Relaxed structures: P21/c MoO2(10-1) on R-3 MgPdF6(01-12)

1 cell of MoO2(10-1) on 1 of MgPdF6(01-12), with [010] along [2-1-10]; the film is strained by −0.1% and −4.7% in the plane and +2.6% along its normal. The learned potential PET-MAD placed the film on the substrate, for up to three pairs of terminations. DFT then relaxed up to 6 Å on each side of the interface, with the rest of the substrate held and the rest of the film rigid, and the same atoms of each slab alone.

The interface (36 F, 6 Mg, 10 Mo, 20 O and 6 Pd atoms), relaxed in r2SCAN+rVV10:
78
Lattice="4.859 0 0 0 5.3086 0 0 0 48" pbc="T T F"
F 4.172 2.333 6.88
F 0.878 0.51 8.062
F 1.552 3.158 8.065
Pd 0.008 2.142 8.596
Mg 2.35 4.762 8.813
F 3.323 1.123 9.104
F 4.024 3.791 9.113
F 0.721 1.931 10.414
F 1.63 4.591 10.582
F 3.959 0.047 11.718
F 3.241 2.742 11.742
Mg 0.004 1.725 12.259
Pd 2.421 4.377 12.313
F 1.609 0.714 12.838
F 0.874 3.404 12.852
F 4.123 1.514 14.122
F 3.165 4.155 14.058
F 1.556 2.265 15.329
F 0.82 4.954 15.343
Pd 0 1.292 15.877
Mg 2.429 3.946 15.877
F 3.303 0.319 16.425
F 4.039 2.938 16.41
F 0.736 1.07 17.631
F 1.694 3.737 17.695
F 3.25 1.869 18.915
F 3.986 4.488 18.901
Mg 0 0.861 19.449
Pd 2.429 3.515 19.449
F 0.874 2.543 19.997
F 1.609 5.162 19.983
F 3.165 3.293 21.203
F 4.123 0.653 21.267
F 1.556 1.403 22.474
F 0.82 4.093 22.488
Pd 0.007 0.43 23.014
Mg 2.429 3.084 23.053
F 4.049 2.066 23.57
F 3.324 4.77 23.591
F 0.758 0.203 24.756
F 1.715 2.946 24.869
F 3.213 1.028 26.163
F 3.99 3.647 26.202
Mg 4.857 0.017 26.538
Pd 2.416 2.693 26.714
F 0.745 1.76 26.973
F 1.515 4.311 27.338
O 3.981 5.115 28.585
O 3.15 2.548 28.672
F 1.147 1.258 29.185
Mo 4.247 1.38 29.779
Mo 3.985 3.825 29.965
O 0.137 5.215 31.006
O 2.741 1.247 31.14
O 0.207 2.623 31.095
O 2.594 3.861 31.196
Mo 1.651 0.04 32.277
Mo 1.698 2.423 32.372
O 0.708 3.901 33.37
O 0.617 1.195 33.498
O 3.046 5.191 33.635
O 3.115 2.494 33.767
Mo 4.151 3.96 34.727
Mo 4.092 1.059 34.849
O 0.282 2.526 35.819
O 0.353 5.139 35.928
O 2.804 3.831 36.177
O 2.716 1.142 36.298
Mo 1.645 2.6 37.197
Mo 1.696 5.014 37.289
O 0.625 1.167 38.339
O 0.572 3.784 38.424
O 2.912 2.463 38.795
O 2.977 5.107 38.866
Mo 4.157 1.192 39.65
Mo 4.12 3.717 39.724
O 4.478 5.135 40.95
O 4.279 2.426 41.105

The slab of R-3 MgPdF6(01-12) alone (36 F, 6 Mg and 6 Pd atoms), relaxed in r2SCAN+rVV10:
48
Lattice="4.859 0 0 0 5.3086 0 0 0 35.84" pbc="T T F"
F 4.172 2.333 7.137
F 0.878 0.51 8.32
F 1.552 3.158 8.322
Pd 0.008 2.142 8.853
Mg 2.35 4.762 9.071
F 3.323 1.123 9.362
F 4.024 3.791 9.37
F 0.721 1.931 10.672
F 1.63 4.591 10.84
F 3.959 0.047 11.975
F 3.241 2.742 11.999
Mg 0.004 1.725 12.517
Pd 2.421 4.377 12.57
F 1.609 0.714 13.095
F 0.874 3.404 13.11
F 3.165 4.155 14.316
F 4.123 1.514 14.38
F 1.556 2.265 15.586
F 0.82 4.954 15.6
Pd 0 1.292 16.134
Mg 2.429 3.946 16.134
F 3.303 0.319 16.682
F 4.039 2.938 16.668
F 0.736 1.07 17.888
F 1.694 3.737 17.952
F 3.25 1.869 19.173
F 3.986 4.488 19.159
Mg 0 0.861 19.706
Pd 2.429 3.515 19.706
F 1.609 5.162 20.24
F 0.874 2.543 20.255
F 4.123 0.653 21.525
F 3.165 3.293 21.461
F 1.556 1.403 22.731
F 0.82 4.093 22.745
Pd 0.008 0.431 23.269
Mg 2.422 3.082 23.328
F 4.051 2.067 23.827
F 3.327 4.767 23.851
F 0.786 0.216 25.001
F 1.717 2.886 25.157
F 3.271 1.014 26.465
F 3.968 3.675 26.477
Mg 0.07 0.028 26.775
Pd 2.42 2.659 26.974
F 0.877 1.645 27.492
F 1.552 4.288 27.512
F 3.107 2.454 28.691

The strained slab of P21/c MoO2(10-1) alone (10 Mo and 20 O atoms), relaxed in r2SCAN+rVV10:
30
Lattice="4.859 0 0 0 5.3086 0 0 0 25.92" pbc="T T F"
O 3.84 2.609 6.756
O 3.85 5.202 6.756
Mo 4.172 1.253 8.062
Mo 4.134 3.903 8.145
O 0.571 2.571 8.824
O 0.583 5.238 8.78
O 2.923 1.257 9.406
O 2.81 3.897 9.471
Mo 1.714 0.052 10.477
Mo 1.74 2.444 10.539
O 0.643 3.912 11.417
O 0.546 1.23 11.543
O 2.983 5.216 11.879
O 3.072 2.514 11.967
Mo 4.161 3.984 12.898
Mo 4.102 1.083 13.02
O 0.293 2.551 13.991
O 0.363 5.163 14.1
O 2.814 3.855 14.348
O 2.726 1.166 14.47
Mo 1.655 2.624 15.368
Mo 1.706 5.038 15.46
O 0.635 1.191 16.51
O 0.583 3.808 16.595
O 2.923 2.487 16.966
O 2.987 5.131 17.037
Mo 4.168 1.216 17.821
Mo 4.13 3.741 17.895
O 4.488 5.16 19.121
O 4.289 2.45 19.276
